Relaxed point defects in CdZnSn2O6 (Pmc21)

Each is one defect in a periodic cell, named by the atoms that it adds and removes. Nearby atoms may have rearranged, and its site needn't be the most stable one. Unless it was free, the lattice is the bulk crystal's, which may come from another functional.

One O vacancy (Cd8O47Sn16Zn8, charge +2), loosely relaxed in r2SCAN:
79
Lattice="0 10.7886 0 0 0 -10.9167 -7.8657 5.3943 -5.4584" pbc="T T T"
Cd -7.833 9.383 -16.143
Cd -7.835 14.731 -16.145
O -6.468 13.204 -14.807
O -7.821 10.099 -13.901
Sn -5.843 4.052 -13.71
Sn -5.811 9.689 -13.548
Cd -7.835 6.771 -13.379
O -3.972 8.828 -13.163
O -3.946 3.433 -13.144
O -5.497 5.954 -12.945
O -5.234 11.405 -12.763
O -2.593 5.788 -12.609
O -6.49 8.32 -12.242
O -6.414 13.764 -12.071
O -1.542 3.04 -11.93
O -1.597 8.455 -11.895
O -7.843 11.526 -11.174
Zn -3.835 3.954 -11.044
Sn -5.863 6.713 -10.986
Zn -3.79 9.354 -11.006
Sn -1.946 1.337 -10.855
Sn -2.008 6.716 -10.893
Sn -5.809 12.141 -10.94
Cd -7.833 9.347 -10.674
Cd -7.817 14.754 -10.69
O -3.98 7.408 -10.499
O -3.872 12.804 -10.373
O -5.403 4.888 -10.164
O -5.354 10.305 -10.084
O -2.535 4.991 -9.886
O -2.451 10.369 -9.93
O -6.488 7.849 -9.397
O -1.27 2.453 -9.264
O -6.375 13.166 -9.317
O -1.725 7.674 -9.11
O -0.012 10.009 -8.461
Zn -3.699 6.856 -8.381
Sn -5.826 4.045 -8.283
Zn -3.968 12.22 -8.278
Sn -1.961 4.071 -8.15
Sn -5.857 9.435 -8.229
Sn -2.009 9.48 -8.139
Cd -0.018 6.915 -7.896
Cd -7.836 12.244 -7.932
O -3.915 3.371 -7.75
O -3.953 8.784 -7.683
O -5.324 5.881 -7.541
O -5.37 11.193 -7.271
O -2.471 11.286 -7.281
O -2.543 5.772 -7.124
O -6.407 13.755 -6.646
O -6.37 8.323 -6.531
O -1.619 3.08 -6.407
O -1.588 8.443 -6.421
O -0.028 0.754 -5.71
O -7.771 6.154 -5.662
Sn -5.754 6.554 -5.71
Zn -3.763 3.891 -5.606
Zn -3.952 9.307 -5.562
Sn -5.882 12.113 -5.484
Sn -1.983 6.704 -5.4
Sn -2.023 12.087 -5.444
O -3.976 12.75 -5
O -4.068 7.387 -4.897
O -5.346 4.853 -4.688
O -5.504 10.204 -4.577
O -2.591 10.35 -4.484
O -2.515 4.98 -4.444
O -1.704 2.296 -3.685
O -1.652 7.69 -3.668
O 0 4.649 -2.965
O -0.001 10.037 -3.022
Zn -3.839 6.87 -2.814
Zn -3.674 12.315 -2.847
Sn -1.991 4.095 -2.688
Sn -1.994 9.472 -2.71
Cd -0.025 1.441 -2.505
O -2.428 11.203 -1.709
O -0.032 6.148 -0.272

One Cd vacancy (Cd7O48Sn16Zn8, charge -2), loosely relaxed in r2SCAN:
79
Lattice="0 10.7886 0 0 0 -10.9167 -7.8657 5.3943 -5.4584" pbc="T T T"
O -6.365 13.168 -14.743
O -6.166 7.631 -14.587
O -7.865 15.461 -13.926
Sn -5.865 4.066 -13.675
Sn -5.916 9.467 -13.717
O -3.945 3.377 -13.207
O -3.949 8.813 -13.175
O -5.326 5.765 -12.656
O -5.398 11.228 -12.736
O -6.359 8.394 -12.006
O -1.551 8.421 -11.984
O -6.377 13.78 -12.017
Zn -3.98 3.96 -11.077
Zn -3.92 9.331 -11.051
Sn -1.991 1.382 -10.942
Sn -5.869 6.72 -10.914
Sn -1.966 6.66 -10.944
Sn -5.867 12.096 -10.92
Cd -0.006 9.329 -10.678
O -3.927 7.386 -10.456
O -3.963 12.807 -10.487
O -5.42 4.932 -10.005
O -2.623 4.977 -9.977
O -5.361 10.324 -10.002
O -2.505 10.366 -10.01
O -6.369 7.782 -9.262
O -1.502 7.773 -9.289
O -6.388 13.197 -9.281
O -1.702 2.241 -9.137
O -7.863 10.059 -8.503
O -0.004 4.663 -8.397
Sn -1.957 4.073 -8.266
Zn -3.897 6.823 -8.332
Zn -3.819 12.272 -8.319
Sn -5.86 4.082 -8.185
Sn -5.875 9.474 -8.164
Sn -2 9.459 -8.218
Cd -0.006 1.473 -7.944
Cd -0.002 6.844 -7.922
O -3.916 8.773 -7.752
O -3.925 3.421 -7.718
O -2.478 5.831 -7.281
O -5.349 5.86 -7.278
O -5.334 11.267 -7.307
O -2.537 11.163 -7.208
O -1.517 2.999 -6.555
O -1.477 8.379 -6.569
O -6.305 8.447 -6.5
O -6.325 13.818 -6.52
O -0.003 0.729 -5.743
O -7.865 6.131 -5.692
O -0.002 6.123 -5.698
Zn -3.94 3.935 -5.593
Zn -3.921 9.357 -5.614
Sn -2.002 6.705 -5.465
Sn -5.876 6.775 -5.478
Sn -5.906 12.057 -5.485
Sn -2.005 12.111 -5.459
Cd -0.007 3.93 -5.216
Cd -0.001 9.334 -5.185
O -3.902 7.413 -5.023
O -3.942 12.781 -5
O -2.454 10.321 -4.555
O -2.496 4.928 -4.548
O -5.351 4.972 -4.549
O -5.249 10.386 -4.501
O -1.497 2.391 -3.816
O -1.477 7.805 -3.826
O -0.004 10.091 -2.956
Zn -4.051 6.876 -2.859
Zn -3.979 12.214 -2.877
Sn -1.988 4.076 -2.708
Sn -2.014 9.475 -2.732
Cd -0.004 6.838 -2.481
Cd -0.004 1.518 -2.415
O -2.531 5.868 -1.852
O -2.528 11.248 -1.822
O -1.515 3.025 -1.073
O -0.003 6.17 -0.329

One Cd vacancy (Cd7O48Sn16Zn8, charge -1, atomic moments summing to 0.9 μB), loosely relaxed in r2SCAN:
79
Lattice="0 10.7886 0 0 0 -10.9167 -7.8657 5.3943 -5.4584" pbc="T T T"
O -6.368 13.166 -14.748
O -6.171 7.638 -14.592
O -7.865 15.46 -13.92
Sn -5.864 4.067 -13.674
Sn -5.914 9.471 -13.718
O -3.935 3.384 -13.192
O -3.94 8.816 -13.161
O -5.324 5.769 -12.657
O -5.392 11.231 -12.746
O -6.364 8.395 -12.011
O -6.368 13.784 -12.015
Zn -4.009 3.96 -11.07
Zn -3.935 9.331 -11.05
Sn -1.99 1.366 -10.932
Sn -5.876 6.722 -10.913
Sn -2.004 6.658 -10.931
Sn -5.867 12.097 -10.926
Cd -0.007 9.328 -10.663
O -3.957 12.805 -10.487
O -3.94 7.389 -10.439
O -5.419 4.943 -9.995
O -2.611 4.948 -10
O -5.363 10.329 -10.009
O -2.502 10.345 -10.021
O -6.392 7.812 -9.267
O -1.503 7.77 -9.294
O -6.392 13.199 -9.288
O -1.699 2.248 -9.143
O -7.864 10.101 -8.493
O -0.003 4.675 -8.427
Sn -1.959 4.076 -8.263
Zn -3.91 6.831 -8.311
Zn -3.818 12.278 -8.315
Sn -5.863 4.083 -8.185
Sn -5.87 9.496 -8.175
Sn -2.002 9.461 -8.217
Cd -0.007 1.473 -7.94
Cd -0.003 6.851 -7.918
O -3.932 3.423 -7.704
O -3.929 8.78 -7.738
O -2.485 5.833 -7.289
O -5.367 5.866 -7.274
O -5.339 11.275 -7.304
O -2.538 11.168 -7.211
O -1.504 2.994 -6.561
O -1.484 8.379 -6.569
O -6.333 8.423 -6.528
O -6.362 13.781 -6.537
O -0.002 0.728 -5.733
O -0.001 6.117 -5.715
Zn -3.927 3.937 -5.591
Zn -3.889 9.346 -5.611
Sn -2.002 6.703 -5.469
Sn -5.88 6.754 -5.463
Sn -5.869 12.055 -5.469
Sn -1.998 12.112 -5.46
Cd -0.006 3.935 -5.209
Cd -0.002 9.33 -5.186
O -3.908 7.406 -5.021
O -3.929 12.785 -4.984
O -2.49 4.929 -4.556
O -5.353 4.951 -4.557
O -2.45 10.329 -4.55
O -5.253 10.355 -4.526
O -1.481 2.417 -3.82
O -1.474 7.806 -3.832
O -0.003 10.084 -2.953
Zn -4.051 6.881 -2.852
Zn -3.966 12.224 -2.857
Sn -1.997 4.097 -2.715
Sn -2.011 9.476 -2.735
Cd -0.003 6.867 -2.461
Cd -0.007 1.495 -2.421
O -2.526 5.879 -1.851
O -2.512 11.254 -1.821
O -1.483 3.002 -1.101
O -1.517 8.386 -1.082
O -0.004 6.153 -0.32
O 0 0.73 -0.232

One Zn vacancy (Cd8O48Sn16Zn7, charge -2), loosely relaxed in r2SCAN:
79
Lattice="0 10.7886 0 0 0 -10.9167 -7.8657 5.3943 -5.4584" pbc="T T T"
O -6.38 7.792 -14.769
O -6.361 13.203 -14.735
O -7.847 10.05 -13.894
O -7.835 15.46 -13.866
Sn -5.862 4.077 -13.635
Sn -5.816 9.451 -13.631
O -3.934 8.693 -13.474
Cd -7.847 6.857 -13.373
Cd -7.842 12.237 -13.393
O -3.933 3.389 -13.153
O -5.389 11.264 -12.774
O -5.347 5.839 -12.724
O -6.416 8.34 -12.053
O -6.361 13.765 -11.994
O -7.856 6.135 -11.159
Zn -3.933 3.942 -11
Sn -5.812 6.747 -10.911
Sn -2.054 6.746 -10.909
Sn -5.855 12.076 -10.916
Sn -2.013 12.076 -10.914
Cd -0.005 3.942 -10.647
Cd -7.814 9.336 -10.634
Cd -0.051 9.335 -10.635
Cd -7.86 14.731 -10.648
O -3.934 12.788 -10.427
O -3.932 7.221 -10.296
O -5.42 4.895 -10.029
O -2.444 4.895 -10.026
O -5.507 10.387 -9.944
O -2.372 10.393 -9.935
O -1.497 2.385 -9.252
O -6.402 7.794 -9.272
O -1.468 7.796 -9.27
O -6.379 13.176 -9.26
Zn -3.934 6.866 -8.304
Zn -3.927 12.221 -8.32
Sn -5.879 4.07 -8.196
Sn -1.987 4.07 -8.194
Sn -5.852 9.483 -8.206
Sn -2.014 9.483 -8.204
O -3.934 3.393 -7.719
O -3.934 8.812 -7.674
O -5.362 5.846 -7.294
O -2.509 5.844 -7.291
O -5.359 11.26 -7.253
O -2.508 11.257 -7.245
O -6.376 8.407 -6.56
O -1.494 8.411 -6.557
O -1.532 3.049 -6.498
O -6.338 13.833 -6.503
O -7.849 6.114 -5.743
O -0.021 6.115 -5.746
Zn -3.93 3.941 -5.581
Zn -3.931 9.345 -5.552
Sn -5.87 6.716 -5.489
Sn -1.998 6.718 -5.488
Sn -5.873 12.115 -5.46
Sn -1.991 12.116 -5.456
O -3.934 7.377 -5.085
O -3.933 12.795 -4.962
O -5.374 10.346 -4.55
O -5.332 4.969 -4.522
O -2.535 4.973 -4.517
O -2.491 10.348 -4.545
O -1.508 2.415 -3.813
O -1.492 7.791 -3.848
O -0.019 10.049 -2.977
O -0.031 4.672 -2.947
Zn -3.931 6.774 -2.919
Zn -3.931 12.236 -2.847
Sn -2.004 4.077 -2.716
Sn -2.051 9.45 -2.713
Cd -0.025 1.447 -2.474
Cd -0.021 6.858 -2.456
O -2.48 11.262 -1.853
O -2.522 5.836 -1.803
O -1.508 2.977 -1.074
O -1.453 8.341 -1.134
O -0.011 6.134 -0.241

One Sn vacancy (Cd8O48Sn15Zn8, charge -4), loosely relaxed in r2SCAN:
79
Lattice="0 10.7886 0 0 0 -10.9167 -7.8657 5.3943 -5.4584" pbc="T T T"
Cd -7.652 14.941 -16.222
Cd -7.795 9.192 -16.067
O -6.412 13.118 -14.765
O -6.38 7.942 -14.737
O -7.861 10.071 -13.869
Sn -5.864 14.764 -13.655
Sn -5.81 9.498 -13.603
Cd -7.84 6.81 -13.451
O -3.941 3.326 -13.197
O -3.917 8.926 -13.051
O -5.515 5.851 -12.889
O -5.417 11.322 -12.772
O -2.565 11.241 -12.682
O -2.552 5.667 -12.514
O -6.389 8.391 -12.01
O -6.459 13.755 -12.032
O -1.444 8.449 -11.91
O -1.685 3.151 -11.812
O -7.825 6.126 -11.202
Zn -3.686 4.018 -11.107
Zn -3.867 9.328 -11.051
O -7.841 11.498 -11.129
Sn -5.806 6.7 -11.002
Sn -1.969 6.719 -10.91
Sn -5.852 12.145 -10.942
Sn -2.057 12.113 -10.911
Cd -7.857 9.309 -10.627
O -3.926 7.395 -10.492
O -3.952 12.828 -10.443
O -5.349 4.851 -10.222
O -5.367 10.346 -10.102
O -2.611 10.388 -9.893
O -2.554 5.063 -9.79
O -6.377 7.836 -9.368
O -6.35 13.192 -9.295
O -1.619 2.363 -9.159
O -1.611 7.715 -9.193
O -0.018 10.003 -8.501
O -7.823 15.458 -8.385
Sn -5.778 4.076 -8.285
Zn -3.818 6.807 -8.279
Sn -5.842 9.529 -8.305
Zn -3.752 12.241 -8.295
Sn -1.995 9.452 -8.155
Sn -1.963 4.084 -8.107
Cd -0.034 6.849 -7.897
Cd -7.803 12.284 -7.861
O -3.926 8.778 -7.811
O -3.891 3.369 -7.676
Cd -7.442 6.821 -7.676
O -5.311 5.831 -7.524
O -5.283 11.289 -7.344
O -2.405 11.23 -7.207
O -2.455 5.799 -7.125
O -6.307 8.617 -6.619
O -6.325 13.749 -6.603
O -1.429 8.362 -6.544
O -1.514 2.997 -6.447
Zn -4.562 8.976 -5.717
O -7.83 11.459 -5.703
Zn -3.905 3.99 -5.579
Sn -5.819 12.098 -5.49
Sn -1.961 6.741 -5.358
Sn -1.937 12.085 -5.365
Cd -0.016 9.364 -5.15
O -3.784 7.433 -5.01
O -3.891 12.796 -4.965
O -5.363 4.786 -4.53
O -2.467 4.924 -4.49
O -5.303 10.387 -4.517
O -2.402 10.359 -4.463
Zn -5.013 6.576 -3.862
O -1.36 7.817 -3.751
O -1.415 2.343 -3.666
O -0.002 4.735 -3.012
Zn -3.888 12.191 -2.89
Sn -1.979 4.068 -2.697
Sn -2.009 9.463 -2.697
O -0.156 0.848 -0.183

One Sn vacancy (Cd8O48Sn15Zn8, charge -3, atomic moments summing to 0.9 μB), loosely relaxed in r2SCAN:
79
Lattice="0 10.7886 0 0 0 -10.9167 -7.8657 5.3943 -5.4584" pbc="T T T"
Cd -7.657 14.922 -16.221
Cd -7.796 9.209 -16.054
O -6.423 13.124 -14.776
O -6.378 7.932 -14.726
O -7.858 10.069 -13.857
Sn -5.862 14.758 -13.662
Sn -5.813 9.499 -13.596
Cd -7.848 6.811 -13.425
O -3.939 3.326 -13.191
O -3.923 8.919 -13.051
O -5.514 5.847 -12.898
O -5.412 11.325 -12.779
O -2.566 11.243 -12.679
O -2.561 5.662 -12.509
O -6.39 8.381 -11.992
O -6.468 13.755 -12.041
O -1.445 8.446 -11.914
O -1.666 3.141 -11.816
O -7.819 6.118 -11.191
Zn -3.679 4.02 -11.108
Zn -3.86 9.325 -11.052
O -7.84 11.499 -11.133
Sn -5.8 6.679 -11.01
Sn -1.97 6.717 -10.911
Sn -5.854 12.15 -10.946
Sn -2.068 12.118 -10.913
O -3.936 7.392 -10.483
O -3.957 12.83 -10.43
O -5.345 4.842 -10.224
O -5.372 10.339 -10.111
O -2.599 10.386 -9.904
O -2.546 5.058 -9.79
O -6.387 7.826 -9.352
O -6.37 13.201 -9.302
O -1.598 2.358 -9.172
O -1.64 7.707 -9.182
O -0.019 10.011 -8.523
O -7.858 10.129 -8.468
O -7.825 15.484 -8.371
Sn -5.775 4.076 -8.288
Zn -3.777 6.814 -8.299
Sn -5.835 9.556 -8.303
Zn -3.747 12.253 -8.284
Sn -1.997 9.459 -8.154
Sn -1.959 4.081 -8.107
Cd -0.038 6.853 -7.902
Cd -7.812 12.29 -7.864
O -3.938 8.789 -7.795
O -3.89 3.381 -7.675
Cd -7.437 6.84 -7.684
O -5.311 5.864 -7.564
O -5.284 11.297 -7.343
O -2.401 11.236 -7.21
O -2.468 5.787 -7.114
O -6.322 8.586 -6.633
O -6.315 13.762 -6.605
O -1.44 8.36 -6.545
O -1.517 2.991 -6.448
Zn -4.565 8.963 -5.721
O -7.829 11.464 -5.709
Zn -3.886 3.976 -5.569
Sn -5.818 12.102 -5.492
Sn -1.954 6.735 -5.363
Sn -1.937 12.079 -5.359
Cd -0.002 3.921 -5.169
Cd -0.025 9.357 -5.148
O -3.787 7.435 -4.985
O -3.891 12.787 -4.955
O -5.344 4.796 -4.531
O -2.455 4.927 -4.484
O -5.331 10.361 -4.544
O -2.411 10.355 -4.463
Zn -5.001 6.571 -3.825
O -1.371 7.828 -3.759
O -1.401 2.343 -3.662
Zn -3.884 12.199 -2.887
Sn -1.976 4.068 -2.692
Sn -2.019 9.468 -2.694
O -0.146 0.844 -0.231

One interstitial O atom (Cd8O49Sn16Zn8, charge -2), loosely relaxed in r2SCAN:
81
Lattice="0 10.7886 0 0 0 -10.9167 -7.8657 5.3943 -5.4584" pbc="T T T"
Cd -7.848 14.728 -16.127
O -6.705 8.145 -14.978
O -6.246 13.109 -14.712
O -5.593 6.194 -14.172
O -7.841 15.422 -13.922
Sn -5.741 4.166 -13.771
Sn -5.92 9.471 -13.688
O -3.874 3.323 -13.491
Cd -7.826 6.839 -13.485
Zn -3.9 6.772 -13.484
Cd -7.799 12.328 -13.354
O -3.987 8.766 -13.201
O -5.416 11.193 -12.718
O -2.612 11.236 -12.722
O -4.882 5.366 -12.099
O -6.393 8.234 -12.114
O -6.323 13.802 -12.084
O -1.687 8.512 -11.902
O -7.807 6.065 -11.218
Zn -3.846 9.347 -11.058
Zn -4.076 4.056 -10.883
Sn -5.828 6.666 -10.874
Sn -1.986 6.725 -10.892
Sn -5.867 12.142 -10.942
Sn -2.048 12.139 -10.943
Cd -0.038 4.017 -10.783
Cd -7.786 9.329 -10.702
Cd -7.819 14.691 -10.635
O -3.966 12.878 -10.524
O -3.902 7.425 -10.399
O -5.388 10.326 -10.081
O -2.45 4.927 -10.016
O -2.584 10.434 -9.921
O -5.34 5.075 -9.668
O -6.357 7.84 -9.33
O -1.42 7.815 -9.291
O -6.409 13.262 -9.338
O -1.721 2.31 -9.15
O -7.84 10.048 -8.465
O -0.055 4.76 -8.34
Zn -3.737 12.269 -8.314
Sn -2.005 4.111 -8.179
Zn -4.076 6.834 -8.232
Sn -5.82 9.498 -8.227
Sn -1.963 9.461 -8.197
Sn -5.92 4.085 -8.051
Cd -7.755 6.887 -7.853
O -3.892 8.8 -7.774
O -3.968 3.397 -7.698
O -2.6 5.85 -7.264
O -5.278 11.266 -7.329
O -5.536 5.938 -7.218
O -2.438 11.186 -7.216
O -6.6 13.609 -6.67
O -6.302 8.431 -6.592
O -1.446 8.377 -6.56
O -1.558 3.055 -6.485
O -0.023 6.136 -5.673
O -7.853 11.537 -5.704
Zn -3.757 3.871 -5.603
Zn -3.973 9.371 -5.622
Sn -2.04 6.744 -5.469
Sn -5.831 12.119 -5.506
Sn -1.927 12.076 -5.45
Sn -5.849 6.658 -5.283
O -3.943 7.465 -5.147
O -3.868 12.725 -5.089
O -5.471 4.555 -5.001
O -2.474 10.314 -4.561
O -2.508 4.992 -4.526
O -5.269 10.428 -4.506
O -1.382 2.371 -3.833
O -1.532 7.811 -3.805
O -0.061 10.087 -2.933
Zn -4.072 12.185 -2.94
Sn -1.981 4.043 -2.777
Sn -2.043 9.488 -2.737
Cd -0.029 6.814 -2.537
O -2.302 5.879 -1.842
O -1.507 2.989 -1.111
O -0.058 0.756 -0.181

One interstitial O atom (Cd8O49Sn16Zn8, charge -1, atomic moments summing to 0.9 μB), loosely relaxed in r2SCAN:
81
Lattice="0 10.7886 0 0 0 -10.9167 -7.8657 5.3943 -5.4584" pbc="T T T"
O -6.642 8.057 -14.911
O -6.278 13.122 -14.691
O -5.382 5.994 -14.429
O -7.815 15.451 -13.901
Sn -5.78 4.092 -13.686
Sn -5.901 9.475 -13.681
Zn -3.852 6.771 -13.557
Cd -7.844 6.845 -13.46
O -3.881 3.335 -13.393
Cd -7.828 12.294 -13.348
O -3.984 8.74 -13.209
O -5.395 11.198 -12.717
O -4.998 5.43 -12.171
O -6.406 8.228 -12.124
O -6.337 13.787 -12.025
O -1.664 8.487 -11.917
O -7.83 6.079 -11.204
Zn -4.081 4.076 -10.971
Zn -3.844 9.342 -11.044
Sn -5.849 6.687 -10.854
Sn -1.988 6.724 -10.882
Sn -5.865 12.126 -10.922
Sn -2.045 12.147 -10.935
Cd -0.029 4.008 -10.718
Cd -7.797 9.33 -10.699
Cd -0.027 9.354 -10.658
Cd -7.839 14.697 -10.622
O -3.967 12.881 -10.508
O -3.909 7.423 -10.399
O -5.378 10.319 -10.076
O -2.463 4.924 -10.027
O -2.55 10.422 -9.933
O -5.321 5.067 -9.704
O -6.383 7.85 -9.315
O -1.421 7.828 -9.284
O -6.416 13.24 -9.306
O -1.699 2.314 -9.15
O -7.847 10.068 -8.475
O -0.049 4.728 -8.381
Zn -4.046 6.836 -8.258
Zn -3.775 12.275 -8.305
Sn -2.017 4.107 -8.191
Sn -5.835 9.511 -8.222
Sn -1.972 9.47 -8.19
Sn -5.91 4.081 -8.085
Cd -7.801 6.878 -7.874
O -3.908 8.81 -7.785
O -3.967 3.402 -7.687
O -2.575 5.855 -7.277
O -5.305 11.281 -7.32
O -5.513 5.935 -7.246
O -2.465 11.193 -7.208
O -6.352 8.448 -6.594
O -1.449 8.392 -6.557
O -6.533 13.684 -6.6
O -1.587 3.073 -6.472
O -0.024 6.13 -5.687
O -7.853 11.545 -5.707
Zn -3.699 3.858 -5.619
Zn -3.932 9.408 -5.638
Sn -2.039 6.747 -5.474
Sn -5.839 12.116 -5.483
Sn -5.861 6.758 -5.399
Sn -1.94 12.083 -5.444
O -3.936 7.498 -5.206
O -5.464 4.536 -5.018
O -3.884 12.73 -5.04
O -2.529 5.006 -4.506
O -2.477 10.325 -4.544
O -5.3 10.397 -4.528
O -1.421 2.384 -3.823
O -1.556 7.787 -3.788
O -0.053 10.074 -2.94
Zn -4.016 12.195 -2.905
Sn -1.975 4.055 -2.758
Sn -2.041 9.479 -2.733
Cd -0.026 6.831 -2.497
O -2.334 5.86 -1.811
O -2.589 11.228 -1.796
O -1.487 2.993 -1.097
O -0.039 0.762 -0.193

One interstitial Cd atom (Cd9O48Sn16Zn8, charge +2), loosely relaxed in r2SCAN:
81
Lattice="0 10.7886 0 0 0 -10.9167 -7.8657 5.3943 -5.4584" pbc="T T T"
O -6.362 13.193 -14.782
O -6.115 7.676 -14.741
O -7.834 9.991 -13.936
O -7.834 15.5 -13.947
Sn -5.89 4.047 -13.675
Sn -5.847 9.464 -13.676
Cd -7.781 6.874 -13.404
Cd -7.771 12.193 -13.426
O -3.932 3.42 -13.226
O -3.931 8.92 -13.086
O -5.387 11.266 -12.778
O -5.364 5.782 -12.608
O -2.51 5.778 -12.595
Zn -3.936 7.184 -12.324
O -6.324 8.3 -12.03
O -6.347 13.789 -12.019
O -7.843 11.5 -11.235
Zn -3.924 3.969 -11.099
Sn -5.85 12.12 -10.951
Zn -3.926 9.428 -10.88
Sn -2.008 12.121 -10.944
Sn -6.034 6.634 -10.784
Sn -1.829 6.634 -10.781
Cd -0.003 3.903 -10.661
Cd -7.837 9.327 -10.697
Cd -0.023 9.327 -10.695
Cd -7.852 14.69 -10.663
O -3.933 7.391 -10.406
O -3.93 12.795 -10.425
O -5.374 4.891 -10.006
O -2.492 4.897 -9.991
O -5.414 10.348 -10.03
O -2.44 10.348 -10.022
O -1.428 2.363 -9.294
O -6.464 7.825 -9.263
O -6.437 13.155 -9.305
O -1.419 7.814 -9.247
Zn -3.93 12.224 -8.321
Sn -1.991 4.014 -8.211
Zn -3.924 6.872 -8.179
Sn -5.897 9.508 -8.211
Sn -1.965 9.507 -8.205
Sn -5.867 14.804 -8.216
O -3.933 8.839 -7.873
O -3.931 3.37 -7.711
O -5.43 5.829 -7.387
O -2.439 5.819 -7.369
O -5.347 11.245 -7.294
O -2.524 11.239 -7.285
O -6.425 8.432 -6.592
O -1.442 8.437 -6.583
O -6.375 13.779 -6.553
O -1.5 2.996 -6.538
O -0.068 0.677 -5.731
Zn -3.931 9.377 -5.657
O -7.798 11.465 -5.731
Zn -3.915 3.885 -5.64
Sn -5.936 6.722 -5.631
Sn -1.923 6.725 -5.623
O -3.93 7.404 -5.547
Sn -5.835 12.094 -5.489
Sn -2.029 12.091 -5.484
O -3.933 12.777 -4.987
O -5.34 4.96 -4.599
O -2.514 4.965 -4.584
O -5.355 10.311 -4.574
O -2.516 10.315 -4.563
O -1.525 2.393 -3.846
O -1.746 7.676 -3.817
Cd -3.933 6.422 -3.585
O -0.03 4.712 -3.032
O -0.026 9.994 -3.021
Zn -3.919 12.242 -2.861
Sn -1.97 4.05 -2.751
Sn -2.012 9.462 -2.756
Cd -0.091 1.406 -2.507
Cd -0.074 6.875 -2.487
O -2.474 11.257 -1.845
O -1.525 3.009 -1.089
O -1.54 8.301 -1.106
O -0.018 0.713 -0.317

One interstitial Zn atom (Cd8O48Sn16Zn9, charge +2), loosely relaxed in r2SCAN:
81
Lattice="0 10.7886 0 0 0 -10.9167 -7.8657 5.3943 -5.4584" pbc="T T T"
O -6.222 7.663 -14.811
O -6.487 13.17 -14.843
O -7.856 9.972 -13.917
Sn -5.829 9.44 -13.727
Sn -5.922 14.733 -13.689
Cd -7.778 6.799 -13.432
Cd -7.813 12.138 -13.363
O -3.991 3.347 -13.226
O -3.896 8.95 -13.116
O -5.396 5.756 -12.824
O -5.421 11.253 -12.821
O -2.55 5.617 -12.374
O -6.378 8.312 -12.131
O -6.495 13.681 -12.091
O -1.58 8.327 -11.974
O -1.689 3.102 -11.84
Zn -3.785 3.973 -11.086
Sn -5.822 6.692 -10.978
Zn -3.897 9.345 -10.983
Sn -5.857 12.106 -10.962
Sn -2.019 12.119 -10.869
Cd -0.007 3.925 -10.654
Sn -1.9 6.645 -10.685
Cd -7.778 9.313 -10.7
Cd 0 9.339 -10.692
Cd -7.806 14.785 -10.721
O -3.896 7.385 -10.505
O -3.953 12.785 -10.401
O -5.391 4.871 -10.151
O -5.391 10.322 -10.086
O -2.461 10.312 -9.983
O -2.585 4.984 -9.776
O -6.4 7.839 -9.4
O -6.458 13.214 -9.374
O -1.488 2.341 -9.177
O -1.585 7.709 -9.044
O -0.027 10.023 -8.468
O -7.846 15.47 -8.507
Sn -5.83 4.045 -8.28
Zn -3.803 6.846 -8.28
Sn -5.879 9.481 -8.261
Zn -3.934 12.238 -8.318
Sn -1.995 4.031 -8.112
Sn -2.015 9.498 -8.138
Cd -7.859 6.864 -8.045
Cd -7.803 12.244 -7.932
O -3.973 8.804 -7.763
O -3.957 3.368 -7.717
O -5.391 5.878 -7.474
O -5.421 11.266 -7.366
O -2.552 11.258 -7.235
O -2.527 5.775 -7.136
O -6.542 8.395 -6.686
O -6.433 13.766 -6.637
O -1.668 8.544 -6.359
O -1.699 3.174 -6.32
O -0.025 0.783 -5.754
O -0.052 6.113 -5.683
Sn -5.96 6.728 -5.725
O -7.858 11.493 -5.699
Zn -3.833 3.923 -5.607
Zn -3.832 9.342 -5.601
Sn -5.848 12.098 -5.521
Sn -2.018 12.133 -5.459
Sn -2.005 6.741 -5.428
O -4.002 7.379 -5.225
O -3.971 12.787 -4.982
O -5.449 4.914 -4.681
O -5.39 10.268 -4.653
O -2.557 10.433 -4.465
O -2.761 5.147 -4.28
O -1.579 2.378 -3.753
Zn -4.52 6.284 -3.576
O -1.705 7.738 -3.642
O -0.062 4.683 -3.024
Zn -3.916 12.211 -2.879
Sn -2.02 4.045 -2.695
Sn -1.927 9.636 -2.719
Zn -3.011 7.272 -2.158
O -2.507 11.305 -1.762
O -0.056 0.722 -0.36
